Relaxed surfaces of RhPt2 (P-3m1)

Miller indices refer to the conventional cell with roughly a = 2.7 Å, c = 6.7 Å. A slab's termination, or an adsorbate's site, needn't be the most stable one. Unless it was free, the lattice is the bulk crystal's, which may come from another functional.

A (0001) slab (4 Pt and 2 Rh atoms), relaxed in r2SCAN+rVV10:
6
Lattice="2.7539 0 0 -1.377 2.385 0 0 0 25.4697" pbc="T T F"
Pt 1.377 0.795 7.149
Rh 0 0 9.371
Pt 0 1.59 11.568
Pt 1.377 0.795 13.901
Rh 0 0 16.099
Pt 0 1.59 18.32

A (01-11) slab (20 Pt and 10 Rh atoms), relaxed in r2SCAN+rVV10:
30
Lattice="2.7539 0 0 0 14.2734 0 0 0 23.3585" pbc="T T F"
Rh 1.377 0.778 7.234
Pt 0 3.128 7.178
Pt 1.377 5.548 7.176
Rh 0 7.915 7.234
Pt 1.377 10.265 7.178
Pt 0 12.685 7.176
Rh 0 1.595 9.408
Pt 0 6.378 9.428
Rh 1.377 8.732 9.408
Pt 1.377 13.515 9.428
Pt 1.377 3.926 9.47
Pt 0 11.063 9.47
Pt 0 0.053 11.655
Rh 1.377 2.391 11.679
Pt 0 4.729 11.703
Pt 1.377 7.19 11.655
Rh 0 9.528 11.679
Pt 1.377 11.865 11.703
Pt 1.377 0.856 13.888
Pt 1.377 5.541 13.931
Pt 0 7.993 13.888
Pt 0 12.677 13.931
Rh 0 3.187 13.95
Rh 1.377 10.324 13.95
Rh 1.377 4.004 16.125
Rh 0 11.141 16.125
Pt 0 1.654 16.181
Pt 0 6.371 16.182
Pt 1.377 8.791 16.181
Pt 1.377 13.508 16.182
